Relaxed structures: amorphous SiO2/HfO2 with an oxide layer of 75% Ca and 25% Ta

Each slab has the added oxide between SiO2 below and HfO2 above. Learned potentials melted, quenched and relaxed it. DFT then relaxed only its middle, for up to 12 steps.

A slab (Ca6Hf24O107Si24Ta2), relaxed in r2SCAN:
163
Lattice="10.5 0 0 0 10.5 0 0 0 29" pbc="T T F"
O 5.676 0.878 5.189
O 5.989 3.707 5.321
O 4.788 8.552 5.404
O 7.83 5.786 5.596
O 5.156 6.067 5.951
O -0.001 6.681 6.043
Si 5.198 10.013 6.008
Si 5.959 2.256 6.071
Si 6.423 5.077 6.097
O 2.629 6.923 6.083
Si 4.192 7.309 6.311
O 8.448 8.192 6.444
O 2.158 2.069 6.465
O 1.403 4.589 6.46
Si 8.938 6.659 6.451
O 8.978 0.225 6.679
O 7.445 2.252 6.694
O 3.774 10.405 6.677
Si 1.363 6.176 6.783
O 10.113 2.678 6.987
O 6.44 9.789 7.029
Si 1.163 3.161 7.147
O 4.737 2.256 7.171
Si 8.029 9.513 7.237
Si 3.377 1.341 7.261
Si 8.837 1.728 7.291
O 6.666 4.734 7.691
O 4.245 7.67 7.908
O 8.926 6.031 7.962
O 1.363 6.406 8.411
O 6.693 7.176 8.532
Si 7.486 5.762 8.645
O 1.645 3.34 8.702
O 2.813 1.052 8.758
O 8.263 9.516 8.847
O 8.643 1.626 8.899
Si 5.213 7.354 9.149
Si 2.454 6.787 9.63
Si 2.198 2.199 9.729
O 2.367 8.442 9.737
Si 8.174 0.318 9.793
O 4.076 6.319 9.762
O 7.654 5.124 10.108
O 5.511 8.471 10.319
O 6.643 0.361 10.39
O 0.835 1.692 10.45
O 3.237 2.888 10.714
O 9.313 0.053 10.894
O 1.825 6.161 10.959
Si 5.536 9.888 11.115
O 3.899 10.243 11.134
Ca 0.3 4.546 11.198
Si 2.634 9.157 11.155
Si 0.187 0.631 11.497
Si 7.886 4.849 11.746
O 1.383 10.045 11.751
O 8.738 3.358 11.861
O 9.142 5.867 12.065
O 2.999 8.032 12.234
Si 3.117 3.499 12.268
O 3.558 5.073 12.345
O 1.542 3.428 12.614
O 6.614 4.851 12.622
Si 2.649 6.434 12.691
O 5.829 10.008 12.724
O 10.209 1.342 12.865
O 7.566 1.392 13.227
Si 8.884 2.325 13.157
O 4.048 2.668 13.248
O 1.118 6.247 13.279
O 9.204 8.513 13.435
Ca 3.612 0.351 13.591
Ta 9.825 6.792 13.775
Si 6.577 0.357 13.971
O 3.529 6.607 14.128
Ca 5.248 4.595 14.319
O 9.262 3.012 14.521
Ca 1.115 2.841 14.785
O 8.611 5.855 14.761
O 5.41 1.017 14.86
O 7.358 9.854 14.959
O 2.669 1.232 15.311
O 2.935 9.037 15.269
Si 3.705 7.595 15.402
O 0.012 7.701 15.417
O 5.304 8.009 15.366
Hf 9.352 9.3 15.373
O 0.129 0.149 15.918
O 0.489 4.523 15.961
Hf 9.001 4.346 16.204
O 4.034 3.854 16.264
O 6.96 3.901 16.34
Hf 4.284 1.955 16.433
Hf 1.938 10.262 16.625
O 3.303 6.648 16.656
Ta 6.405 8.807 16.718
Ca 0.885 6.433 17.04
O 8.341 8.859 17.055
O 5.483 10.156 17.502
O 9.168 5.784 17.587
O 2.851 1.16 17.801
O 1.867 8.706 17.812
O 8.962 3.043 17.876
O 5.978 7.496 17.895
O 5.422 2.07 18.041
Hf 3.95 5.205 18.044
Hf 6.887 3.387 18.294
O 5.71 4.945 18.775
O 2.818 3.89 18.93
O 0.474 1.366 19.338
O 0.573 6.757 19.331
Ca 9.117 8.818 19.337
Hf 5.615 0.483 19.549
O 7.423 1.547 19.509
O 3.8 6.673 19.468
Hf 2.339 2.107 19.627
Hf 9.371 5.598 19.552
Hf 2.153 8.067 19.668
Hf 9.349 2.336 19.769
O 7.813 6.887 19.864
Hf 5.867 7.359 19.894
O 7.916 4.091 20.024
O 6.962 9.319 19.981
O 0.152 3.987 20.085
O 4.169 9.209 20.061
O 4.107 1.603 20.222
O 0.643 9.263 20.175
O 2.25 0.364 21.698
O 5.75 0.367 21.699
O 9.243 0.369 21.699
O 2.252 5.614 21.697
O 5.749 5.617 21.697
O 9.242 5.618 21.698
O 2.255 3.088 21.889
O 5.755 3.091 21.895
O 9.255 3.092 21.895
O 2.256 8.338 21.89
O 5.756 8.341 21.895
O 9.254 8.343 21.895
Hf 0.505 4.205 22.181
Hf 4.005 4.205 22.182
Hf 7.503 4.208 22.184
Hf 0.505 9.454 22.182
Hf 4.006 9.455 22.183
Hf 7.504 9.458 22.186
Hf 2.255 1.619 23.282
Hf 5.755 1.62 23.284
Hf 9.254 1.622 23.284
Hf 2.255 6.868 23.28
Hf 5.755 6.868 23.283
Hf 9.254 6.871 23.283
O 0.502 5.575 23.649
O 0.502 0.326 23.651
O 4.005 0.325 23.654
O 7.5 0.329 23.659
O 0.507 2.767 23.708
O 4.003 2.767 23.709
O 7.506 2.77 23.71
O 4.005 5.574 23.653
O 7.5 5.578 23.656
O 0.507 8.016 23.707
O 4.004 8.016 23.709
O 7.506 8.019 23.711

A slab (Ca6Hf24O107Si24Ta2), relaxed in r2SCAN:
163
Lattice="10.5 0 0 0 10.5 0 0 0 29" pbc="T T F"
O 1.223 1.496 5.394
O 0.797 4.043 5.387
O 8.543 4.627 5.363
O 10.306 6.548 5.385
O 5.775 4.204 5.624
O 3.434 2.932 5.678
O 0.224 9.252 5.723
Si 10.056 5 5.867
Si 1.808 2.898 6.003
Si 1.114 0.074 6.175
Si 7.151 4.893 6.187
O 6.842 6.506 6.219
O 2.092 7.518 6.215
O 2.669 10.062 6.229
Si 0.482 7.724 6.267
O 4.549 8.046 6.525
Si 4.738 3.371 6.581
Si 3.081 8.616 6.863
Si 5.918 7.465 7.156
O 5.706 2.26 7.351
O 0.391 0.531 7.544
O 10.038 4.964 7.499
O 1.788 3.089 7.641
O 7.397 4.171 7.634
O 6.677 8.809 7.638
O 8.363 1.619 7.729
O 4.088 4.281 7.777
O 0.072 7.45 7.843
Si 7.131 2.637 8.118
Si 9.507 0.617 8.351
O 5.611 6.534 8.448
O 2.691 8.867 8.428
Si 2.647 4.184 8.513
O 1.87 5.605 8.502
Si 0.286 5.98 8.523
O 8.942 9.605 8.456
Si 7.537 9.067 8.984
O 6.826 2.482 9.64
O 9.97 1.383 9.674
O 7.427 7.723 9.885
O 4.878 8.543 9.868
Si 3.345 9.018 9.906
O 10.162 5.591 10.013
Si 5.81 7.175 9.95
O 2.833 3.784 10.071
O 7.177 10.283 10.081
O 3.191 0.082 10.297
Si 6.659 3.114 11.082
O 7.791 4.29 11.113
O 2.588 8.179 11.128
Si 10.176 1.607 11.245
Si 9.357 4.67 11.195
O 5.243 3.813 11.261
O 5.701 6.44 11.301
O 10.14 3.252 11.43
Si 3.682 3.571 11.442
Si 7.451 0.299 11.629
Si 2.68 0.738 11.693
O 1.117 1.067 11.665
O 9.039 0.663 11.895
O 6.788 1.788 12.009
O 3.501 2.074 11.976
Ca 1.229 6.129 12.251
O 3.081 4.607 12.541
O 9.517 5.625 12.477
Ca 7.417 7.315 12.508
O 7.01 9.695 12.686
Si 2.73 8.575 12.771
O 2.981 10.166 12.866
O 4.01 7.784 13.349
O 1.363 8.043 13.405
O 10.266 2.051 14.121
O 6.182 6.234 14.118
Si 2.826 4.519 14.211
O 1.303 4.998 14.274
Ca 9.733 4.221 14.467
Si 4.738 6.9 14.502
O 8.272 8.034 14.64
O 3.216 3.053 14.748
O 3.766 5.657 14.899
Ca 7.006 10.156 14.904
Ca 10.412 8.573 15.099
O 1.634 0.398 15.553
O 4.692 0.662 15.579
O 5.267 7.871 15.699
Ta 10.376 1.47 15.821
Hf 7.225 6.876 15.821
O 9.169 10.396 15.817
O 8.555 5.407 15.928
Ta 3.151 1.539 16.012
O 9.238 2.862 16.463
O 1.295 2.704 16.671
O 7.355 8.215 17.384
O 3.725 2.87 17.522
O 0.001 8.309 17.507
Ca 5.065 9.467 17.533
O 7.106 0.334 17.685
O 3.119 0.431 17.721
O 6.805 3.144 17.746
Hf 8.508 4.347 17.71
O 6.683 5.695 17.658
O 3.11 8.257 17.673
O 0.032 5.224 17.808
O 3.451 5.438 17.829
O 0.011 0.442 17.86
Hf 1.795 4.254 17.974
Hf 8.746 9.643 17.999
Hf 5.18 4.275 18.22
Hf 1.635 9.458 18.199
Hf 6.939 1.643 19.196
O 8.874 2.84 19.186
Hf 10.415 6.825 19.227
Hf 3.425 6.979 19.236
Hf 3.544 1.611 19.335
Hf 6.952 7.037 19.262
O 5.218 8.004 19.277
Hf 10.469 1.709 19.41
O 1.687 2.84 19.378
O 8.758 8.127 19.46
O 5.167 2.872 19.645
O 8.618 5.566 19.568
O 1.563 8.058 19.635
O 8.703 0.327 19.736
O 5.173 0.37 19.657
O 1.689 5.545 19.713
O 1.721 0.282 19.808
O 5.212 5.548 19.779
O 3.435 1.441 21.388
O 6.94 1.441 21.389
O 10.429 1.444 21.393
O 3.445 6.696 21.394
O 6.939 6.694 21.397
O 10.438 6.696 21.402
O 3.439 4.167 21.579
O 6.939 4.166 21.588
O 10.436 4.17 21.591
O 3.435 9.415 21.587
O 6.939 9.413 21.59
O 10.434 9.416 21.594
Hf 1.685 0.033 21.877
Hf 5.187 0.029 21.871
Hf 8.685 0.033 21.878
Hf 1.689 5.286 21.878
Hf 5.189 5.285 21.876
Hf 8.686 5.286 21.884
Hf 3.437 2.698 22.97
Hf 6.936 2.693 22.975
Hf 10.435 2.698 22.978
Hf 3.438 7.947 22.981
Hf 6.937 7.946 22.984
Hf 10.436 7.949 22.988
O 1.685 1.406 23.345
O 5.188 1.402 23.34
O 8.683 1.403 23.351
O 1.69 3.846 23.4
O 5.184 3.844 23.401
O 8.684 3.845 23.408
O 1.695 6.654 23.352
O 5.188 6.652 23.354
O 8.686 6.653 23.36
O 1.686 9.097 23.408
O 5.186 9.095 23.404
O 8.684 9.097 23.412

A slab (Ca6Hf24O107Si24Ta2), relaxed in r2SCAN:
163
Lattice="10.5 0 0 0 10.5 0 0 0 29" pbc="T T F"
O 5.078 5.465 5.346
O 4.267 8.167 5.293
O 4.216 2.88 5.421
O 3.462 0.288 5.536
O 9.48 2.924 5.733
O 1.594 2.156 5.815
O 6.843 3.628 5.785
O 1.657 8.867 5.932
Si 5.261 3.991 6.046
Si 5.203 6.975 5.972
Si 3.259 9.254 6.043
Si 3.172 1.799 6.092
O 6.788 7.422 6.074
O 10.28 0.239 6.168
O 8.656 5.58 6.256
O 9.494 8.159 6.304
Si 0.085 1.847 6.364
Si 8.335 3.964 6.36
Si 8.275 7.118 6.736
Si 0.212 9.227 6.655
O 4.516 6.729 7.412
O 3.715 9.208 7.614
O 3.427 1.845 7.703
O 4.916 3.97 7.659
O 8.313 3.641 7.941
O 0.013 2.103 7.966
O 0.502 9.185 8.274
O 8.092 7.309 8.356
Si 3.869 7.798 8.411
Si 4.4 2.756 8.632
Si 9.313 2.744 8.834
O 2.362 7.375 8.839
O 5.733 1.923 9.027
Si 1.096 8.195 9.386
O 8.289 1.748 9.576
O 10.385 7.169 9.689
Si 8.834 7.608 9.753
O 4.648 7.819 9.83
O 9.793 3.852 9.914
O 8.743 9.208 9.874
O 3.767 3.208 10.009
Si 6.789 1.718 10.237
O 1.502 9.136 10.633
O 1.42 2.841 10.757
O 2.697 0.836 10.915
O 7.134 0.316 11.038
O 10.209 0.616 10.953
Si 0.378 3.973 11.075
O 8.244 6.964 11.121
Si 8.757 10.28 11.062
Si 2.926 2.451 11.192
O 1.092 5.408 11.177
Si 1.273 0.099 11.327
Si 4.689 7.325 11.389
O 6.355 2.694 11.464
O 5.787 6.133 11.489
O 3.313 6.605 11.979
O 7.827 4.595 12.141
Si 7.271 6.117 12.114
O 4.984 8.57 12.341
Si 1.78 6.232 12.396
O 8.768 9.689 12.546
O 3.416 2.91 12.615
O 10.294 3.59 12.556
Si 7.118 3.276 12.798
O 1.031 7.558 12.774
O 1.275 0.034 12.926
Ca 2.919 8.963 13.288
Ca 6.532 9.949 13.251
O 7.899 2.061 13.514
O 7.27 6.751 13.626
Ca 9.568 7.892 13.643
Ca 10.017 1.191 13.694
O 1.635 5.133 13.675
Si 0.091 4.526 13.875
O 4.356 0.391 14.135
O 6.341 3.965 14.101
O 9.458 5.6 14.139
Ca 3.884 3.938 14.403
O 0.021 3.434 15.038
O 2.712 7.592 15.115
O 8.146 10.084 15.097
Hf 7.434 5.409 15.257
O 0.25 8.839 15.412
Ta 3.828 0.792 15.81
Ca 7.168 1.825 15.799
O 2.527 2.331 15.799
Si 1.737 8.452 15.991
O 5.701 5.926 16.085
O 10.492 1.07 16.203
O 4.993 2.473 16.229
O 2.488 9.937 16.225
O 8.869 6.245 16.518
Hf 9.375 9.938 16.52
O 5.383 10.309 16.516
Hf 0.833 2.742 16.677
O 7.741 3.934 16.898
O 1.168 7.621 17.378
O 8.251 0.792 17.527
O 3.312 4.622 17.679
O 0.444 4.761 17.706
Hf 4.699 6.287 17.755
Ta 10.075 6.5 17.88
O 3.59 8.036 17.876
O 9.111 8.358 17.908
O 3.791 1.032 18.091
Hf 4.657 3.026 18.159
Hf 4.903 9.556 18.262
O 6.067 7.722 18.35
O 1.265 2.555 18.702
O 5.728 4.841 18.727
Hf 7.631 4.21 18.849
O 6.393 2.44 18.947
O 1.169 9.844 19.077
Hf 2.034 4.666 19.302
O 8.607 6.179 19.34
Hf 2.13 8.076 19.322
Hf 2.242 0.936 19.409
Hf 7.832 1.043 19.385
Hf 7.722 8.271 19.355
O 6.455 9.966 19.41
O 0.847 6.434 19.576
O 3.428 6.243 19.748
O 8.828 2.824 19.782
O 3.481 2.959 19.848
O 3.587 9.717 19.884
O 8.894 9.856 19.938
O 2.354 1.059 21.472
O 7.604 1.056 21.473
O 2.354 4.557 21.474
O 7.602 4.559 21.474
O 2.354 8.058 21.471
O 7.604 8.054 21.471
O 4.882 1.059 21.673
O 10.134 1.055 21.672
O 4.882 4.561 21.672
O 10.132 4.553 21.673
O 4.883 8.059 21.67
O 10.133 8.056 21.67
Hf 3.771 2.809 21.957
Hf 9.021 2.804 21.958
Hf 3.771 6.31 21.957
Hf 9.022 6.305 21.956
Hf 3.771 9.808 21.957
Hf 9.022 9.807 21.957
Hf 1.11 1.054 23.06
Hf 6.357 1.057 23.059
Hf 1.108 4.553 23.059
Hf 6.356 4.558 23.06
Hf 1.107 8.054 23.058
Hf 6.359 8.057 23.058
O 2.405 2.806 23.43
O 7.652 2.806 23.429
O 2.405 6.308 23.43
O 7.656 6.309 23.431
O 2.405 9.806 23.43
O 7.654 9.809 23.428
O 5.211 2.81 23.485
O 10.464 2.804 23.484
O 5.214 6.311 23.484
O 10.465 6.305 23.482
O 5.213 9.807 23.484
O 10.464 9.805 23.483

A slab (Ca6Hf24O107Si24Ta2), relaxed in r2SCAN:
163
Lattice="10.5 0 0 0 10.5 0 0 0 29" pbc="T T F"
O 6.141 0.869 5.291
O 4.824 8.987 5.412
O 6.362 3.542 5.518
O 5.346 5.989 5.469
O 8.602 1.873 5.578
O 3.577 0.885 5.911
Si 7.016 2.098 5.918
Si 4.957 0.007 6.019
O 10.083 3.88 6.041
O 0.947 1.643 6.052
O 1.465 5.712 6.145
O 9.335 6.486 6.102
Si 5.143 7.518 6.079
Si 9.977 2.309 6.387
Si 5.979 4.816 6.447
Si 10.425 5.354 6.597
O 6.708 7.78 6.559
Si 2.174 0.802 6.732
O 1.809 9.721 6.704
O 3.753 7.246 6.942
Si 7.979 6.825 6.977
O 7.331 5.355 7.166
Si 2.366 6.455 7.296
O 6.782 2.084 7.53
O 5.356 10.391 7.616
O 5.014 4.557 7.728
O 1.222 7.476 7.841
O 9.706 1.882 7.933
Si 1.21 9.049 8.051
O 10.347 5.186 8.213
O 2.41 1.189 8.328
O 8.545 7.534 8.297
O 10.334 9.829 8.326
Si 6.513 0.741 8.388
O 2.702 5.34 8.423
O 7.905 10.429 8.406
Si 9.359 0.531 8.767
Si 4.13 4.897 9.044
Si 9.332 6.265 9.178
O 2.076 9.358 9.384
O 8.097 5.293 9.626
Si 2.432 0.385 9.758
O 5.245 5.904 9.796
O 6.129 1.101 9.896
O 3.952 3.652 10.084
O 9.385 1.014 10.295
O 9.999 7.075 10.432
Si 6.709 5.45 10.476
O 3.796 0.227 10.571
O 1.423 1.176 10.791
Si 5.244 0.62 11.144
O 6.34 3.984 11.101
Si 10.441 1.76 11.222
O 0.261 3.386 11.366
Si 4.838 3.559 11.505
O 7.157 6.435 11.64
O 8.415 8.94 11.704
Si 9.762 7.991 11.797
O 5.915 9.897 11.95
O 4.91 1.97 12.014
O 0.541 8.984 12.068
O 3.917 4.226 12.627
O 9.816 1.746 12.748
Ca 2.513 2.384 12.73
Si 7.184 9.213 12.746
Si 10.173 3.404 12.958
O 9.574 7.052 13.104
O 8.918 4.351 13.203
O 1.844 0.45 13.53
Ta 7.817 5.996 13.472
Si 1.059 9.56 13.537
O 6.877 7.887 13.651
O 6.317 4.967 13.76
O 7.577 10.361 13.846
O 0.871 3.391 14.018
Ca 4.285 5.902 14.179
O 1.742 8.334 14.348
O 10.136 9.87 14.359
Si 8.685 10.221 15.024
O 4.269 8.102 15.268
Ca 0.553 1.493 15.394
O 8.176 6.073 15.373
Ca 10.1 7.462 15.507
Ca 6.85 4.008 15.696
O 8.785 1.049 15.947
Ca 6.481 7.851 15.992
O 5.197 5.455 16.129
O 8.422 9.029 16.067
Ta 2.721 8.355 16.193
O 1.623 6.756 16.317
O 1.687 10.045 16.278
O 0.442 1.943 17.652
O 6.625 1.625 17.848
O 3.478 7.082 17.834
O 3.497 9.526 17.796
O 6.538 9.574 17.802
O 6.978 4.356 17.863
O 3.187 4.508 17.919
O 10.279 4.562 17.852
O 10.073 7.1 17.932
Hf 8.325 0.208 17.965
O 3.383 1.608 17.993
O 6.816 6.868 18
Hf 5.017 5.541 18.1
O 10.222 9.965 18.122
Hf 1.619 0.341 18.207
Hf 1.509 5.663 18.159
Hf 5.021 0.375 18.398
Hf 8.573 5.619 18.39
Hf 10.39 2.97 19.331
Hf 3.251 3.047 19.441
Hf 6.866 2.959 19.414
O 5.083 4.046 19.526
Hf 3.353 8.222 19.514
Hf 6.706 8.222 19.494
Hf 10.221 8.39 19.459
O 8.609 1.56 19.578
O 1.617 9.332 19.605
O 8.376 9.355 19.574
O 1.51 4.135 19.685
O 8.612 4.106 19.746
O 1.585 6.831 19.814
O 5.02 9.416 19.847
O 1.558 1.589 19.939
O 5.016 6.816 19.9
O 5.11 1.593 19.973
O 8.53 6.858 19.973
O 3.302 2.724 21.577
O 6.81 2.721 21.575
O 10.308 2.722 21.578
O 3.302 7.974 21.573
O 6.81 7.972 21.571
O 10.307 7.971 21.573
O 3.31 0.199 21.767
O 6.811 0.197 21.769
O 10.311 0.195 21.768
O 3.31 5.447 21.768
O 6.812 5.446 21.763
O 10.313 5.444 21.769
Hf 1.56 1.316 22.061
Hf 5.061 1.314 22.059
Hf 8.562 1.313 22.061
Hf 1.56 6.565 22.06
Hf 5.062 6.563 22.055
Hf 8.563 6.562 22.056
Hf 3.31 3.981 23.16
Hf 6.812 3.98 23.156
Hf 10.311 3.978 23.162
Hf 3.309 9.23 23.158
Hf 6.811 9.226 23.156
Hf 10.31 9.227 23.158
O 1.559 2.688 23.533
O 5.06 2.689 23.527
O 8.561 2.686 23.531
O 1.558 7.938 23.529
O 5.061 7.937 23.523
O 8.56 7.935 23.526
O 1.563 5.131 23.59
O 5.064 5.129 23.583
O 8.56 5.129 23.585
O 1.562 10.38 23.587
O 5.06 10.378 23.586
O 8.561 10.376 23.588

A slab (Ca6Hf24O107Si24Ta2), relaxed in r2SCAN:
163
Lattice="10.5 0 0 0 10.5 0 0 0 29" pbc="T T F"
O 1.266 4.502 5.316
O 0.423 7.21 5.425
O 9.204 5.132 5.493
O 2.024 1.841 5.642
O 6.231 4.824 5.681
O 1.295 9.807 5.71
O 7.524 7.031 5.75
O 6.347 9.361 5.831
Si 0.225 5.643 5.881
O 9.134 9.117 5.864
O 3.734 3.728 6.025
Si 2.143 3.384 6.145
Si 7.704 5.474 6.088
Si 0.193 8.676 6.15
O 3.873 10.435 6.233
Si 7.675 8.526 6.311
Si 2.305 0.413 6.375
Si 4.957 4.532 6.71
Si 5.14 9.681 6.907
O 4.251 5.845 7.348
O 0.579 5.734 7.475
O 7.866 5.01 7.636
O 4.654 8.32 7.646
O 1.551 3.405 7.687
O 0.396 8.59 7.741
O 5.615 3.677 7.927
O 7.579 8.41 7.937
O 2.048 0.667 7.959
O 5.914 10.472 8.108
O 7.849 2.363 8.376
Si 4.088 7.032 8.436
Si 7.139 3.821 8.456
Si 1.022 4.642 8.599
O 2.556 7.418 8.786
Si 7.001 9.549 8.931
Si 1.189 8.236 9.089
O 10.255 3.929 9.34
O 8.17 0.025 9.475
Si 2.096 0.515 9.554
O 4.919 6.658 9.734
Si 8.077 1.594 9.846
O 1.976 5.068 9.84
O 0.201 7.287 9.891
O 1.275 9.638 9.921
O 1.35 1.837 10.041
O 7.101 4.352 9.976
O 6.463 8.713 10.233
O 3.434 0.407 10.427
Si 0.242 2.884 10.483
O 9.472 1.892 10.656
Si 5.657 7.47 10.915
O 8.94 5.943 11.046
O 7.086 1.8 11.117
Si 7.592 5.164 11.281
Si 10.062 7.061 11.363
Si 1.744 5.054 11.492
O 0.798 3.715 11.739
O 6.477 6.29 11.697
O 4.569 8.047 11.933
Si 3.226 0.958 12.014
Ca 10.206 10.406 12.028
O 3.584 2.468 12.082
O 0.763 6.244 12.13
O 9.617 8.363 12.102
O 3.046 5.367 12.31
O 7.76 4.025 12.418
O 1.769 0.51 12.609
Si 7.419 2.428 12.631
O 4.307 0.008 12.899
Ca 4.656 4.032 13.006
Si 4.209 8.915 13.243
O 8.712 1.619 13.34
O 6.143 2.343 13.537
O 2.813 8.551 13.908
Ca 2.008 6.504 14.136
O 5.429 8.72 14.341
O 9.02 9.906 14.667
Ca 5.654 0.641 14.827
O 3.019 4.158 14.804
Ca 2.003 0.085 14.887
Si 8.989 1.053 14.906
O 5.511 5.384 14.975
O 0.056 7.213 15.426
O 10.406 1.484 15.564
O 3.775 1.095 15.748
Hf 5.679 7.299 15.7
O 7.661 1.411 15.775
Ta 4.097 4.665 16.118
O 3.697 6.67 16.102
Ta 9.549 8.61 16.076
O 7.625 7.495 16.208
O 0.466 9.682 16.511
O 4.978 3.264 17.148
O 1.993 2.537 17.513
Ca 0.572 6.116 17.476
O 5.195 8.251 17.466
O 8.687 10.12 17.514
Hf 0.499 1.2 17.649
O 2.704 5.026 17.617
O 5.676 0.408 17.692
Hf 3.841 1.442 17.679
O 9.052 5.035 17.692
O 5.745 5.705 17.728
O 2.336 0.078 17.755
Hf 7.51 1.286 17.824
O 9.274 2.254 17.867
O 9.513 7.713 18.005
Hf 7.708 6.462 18.08
Hf 3.794 6.821 18.264
O 1.973 7.674 18.302
O 7.177 2.852 19.083
Hf 9.249 3.781 19.246
Hf 5.569 4.078 19.169
Hf 5.617 9.376 19.177
Hf 2.115 3.767 19.253
O 7.282 8.052 19.313
Hf 8.981 9.223 19.279
Hf 2.305 9.345 19.288
O 3.943 2.822 19.384
O 0.499 2.561 19.506
O 0.346 10.23 19.498
O 0.471 5.142 19.616
O 3.974 0.148 19.675
O 7.446 0.113 19.687
O 7.448 5.285 19.741
O 4.037 8.175 19.713
O 3.982 5.404 19.754
O 5.687 4.149 21.361
O 2.183 4.157 21.358
O 9.183 4.152 21.358
O 2.178 9.403 21.357
O 5.684 9.4 21.363
O 9.175 9.403 21.361
O 2.181 6.68 21.543
O 9.178 6.677 21.547
O 2.183 1.427 21.559
O 5.684 1.424 21.566
O 9.181 1.428 21.562
O 5.68 6.674 21.551
Hf 0.43 0.313 21.847
Hf 0.43 5.562 21.836
Hf 3.929 5.56 21.841
Hf 7.431 5.558 21.841
Hf 3.931 0.313 21.853
Hf 7.432 0.31 21.854
Hf 2.184 2.899 22.944
Hf 5.685 2.895 22.948
Hf 9.185 2.898 22.946
Hf 2.18 8.143 22.937
Hf 5.681 8.141 22.941
Hf 9.18 8.142 22.94
O 0.432 4.188 23.309
O 3.931 4.187 23.313
O 7.435 4.186 23.316
O 0.426 9.432 23.312
O 3.926 9.431 23.315
O 7.429 9.43 23.321
O 0.434 1.747 23.375
O 3.933 1.747 23.38
O 7.435 1.745 23.382
O 0.431 6.992 23.363
O 3.928 6.991 23.367
O 7.43 6.989 23.368

A slab (Ca6Hf24O107Si24Ta2), relaxed in r2SCAN:
163
Lattice="10.5 0 0 0 10.5 0 0 0 29" pbc="T T F"
O 4.432 2.27 5.235
O 1.666 3.479 5.352
O 6.175 0.134 5.521
O 9.395 3.806 5.58
O 7.003 2.709 5.653
O 8.606 9.774 5.904
Si 5.783 1.675 5.962
Si 3.135 2.977 5.968
O 7.207 5.324 6.195
O 6.801 7.912 6.177
O 0.163 8.031 6.227
Si 0.353 3.848 6.303
Si 7.929 3.869 6.306
Si 7.053 9.508 6.347
O 0.58 0.2 6.461
O 3.737 4.37 6.533
Si 10.016 9.482 6.644
O 2.503 6.864 6.68
O 0.433 5.36 6.92
O 2.725 1.775 6.974
Si 6.63 6.561 7.082
Si 0.928 6.899 7.133
Si 3.577 5.791 7.279
O 5.041 6.431 7.371
Si 1.262 1.297 7.463
O 0.365 2.667 7.45
O 5.627 1.62 7.597
O 8.175 3.65 7.892
O 6.676 9.743 7.92
O 9.646 9.429 8.212
O 7.392 6.573 8.527
Si 6.426 0.661 8.654
O 2.892 5.455 8.711
O 0.65 7.372 8.688
O 1.536 0.612 8.892
O 7.923 1.244 8.917
Si 8.122 2.834 9.337
Si 10.19 8.492 9.401
O 5.467 0.873 9.917
O 4.151 3.449 9.894
Si 2.849 4.428 10.011
Si 7.528 7.073 10.059
O 6.737 3.141 10.197
O 8.862 8.051 10.191
O 9.431 3.002 10.318
O 1.525 3.495 10.265
Si 1.492 0.164 10.421
Si 5.289 2.433 10.488
O 0.534 9.359 10.478
O 8.035 5.755 10.831
O 6.296 7.777 10.769
O 2.976 10.489 11.042
Si 0.329 2.831 11.184
O 0.655 1.234 11.272
O 2.837 5.44 11.281
O 0.128 5.712 11.379
Ca 4.139 7.88 11.635
O 4.756 1.985 11.95
O 1.891 7.772 11.87
Si 9.109 5.78 12.04
Si 1.552 6.229 11.999
Si 4.046 0.504 12.251
O 5.079 9.812 12.453
Ca 7.131 8.961 12.677
O 8.762 4.433 12.813
O 0.459 3.043 12.85
O 9.036 7.114 12.99
Ca 0.256 8.926 13.289
O 3.181 0.797 13.552
O 1.484 5.917 13.584
O 3.967 6.917 13.745
O 8.543 10.01 14.061
O 6.69 7.219 14.168
Hf 1.668 1.94 14.32
Hf 9.389 3.523 14.437
Si 2.485 6.823 14.573
O 0.808 0.239 14.721
O 8.218 2.042 14.842
Si 5.225 6.721 14.879
O 1.847 8.265 14.853
Ta 8.43 7.005 15.113
O 3.192 2.781 15.239
O 5.366 5.123 15.16
O 9.905 8.075 15.335
Si 8.253 0.442 15.372
O 8.756 5.158 15.417
Ca 4.854 1.188 15.602
O 0.351 2.873 15.662
O 2.691 5.796 15.763
O 6.788 0.126 15.977
O 4.903 7.818 15.959
Hf 0.713 9.403 16.361
Hf 3.679 4.308 16.52
O 9.313 0.299 16.683
O 7.75 7.338 16.799
Ca 6.928 4.475 16.893
O 5.221 2.852 17.14
O 2.325 8.862 17.443
Ca 6.029 8.934 17.375
O 1.496 0.703 17.456
O 4.968 5.537 17.563
O 4.608 0.257 17.746
O 2.123 3.425 17.724
Hf 0.361 2.387 17.8
O 8.734 2.65 18
O 10.377 8.488 18.01
O 1.617 5.997 18.145
O 8.661 5.439 18.309
Ta 2.975 10.478 18.586
Hf 8.518 0.573 18.834
Hf 8.717 7.428 18.814
O 7.822 9.24 18.788
Hf 1.604 7.714 19.049
Hf 5.184 2.372 19.081
O 6.552 3.995 19.332
O 0.171 3.724 19.437
Hf 2.022 4.628 19.437
Hf 5.2 5.679 19.444
O 10.268 1.123 19.508
O 3.95 3.954 19.49
Hf 8.634 4.027 19.576
O 6.903 1.415 19.724
O 3.412 1.447 19.758
O 6.867 6.805 19.779
O 3.044 9.097 19.763
O 3.315 6.474 19.872
O 10.366 6.924 19.925
O 1.64 0.028 21.469
O 5.142 0.032 21.469
O 8.648 0.028 21.47
O 1.639 5.278 21.47
O 5.138 5.281 21.468
O 8.648 5.279 21.47
O 1.64 2.556 21.665
O 5.137 2.559 21.662
O 8.637 2.557 21.667
O 1.637 7.806 21.669
O 5.136 7.808 21.665
O 8.634 7.805 21.668
Hf 3.388 1.445 21.953
Hf 6.886 1.446 21.954
Hf 10.389 1.443 21.953
Hf 3.386 6.696 21.954
Hf 6.885 6.695 21.956
Hf 10.386 6.693 21.956
Hf 1.64 4.03 23.054
Hf 5.137 4.031 23.053
Hf 8.641 4.03 23.054
Hf 1.637 9.281 23.055
Hf 5.137 9.281 23.054
Hf 8.638 9.28 23.055
O 3.387 0.075 23.425
O 6.889 0.075 23.424
O 10.389 0.073 23.427
O 3.387 5.326 23.427
O 6.888 5.324 23.424
O 10.39 5.324 23.429
O 3.389 2.884 23.479
O 6.886 2.885 23.478
O 10.389 2.884 23.477
O 3.388 8.135 23.48
O 6.883 8.134 23.482
O 10.385 8.133 23.479
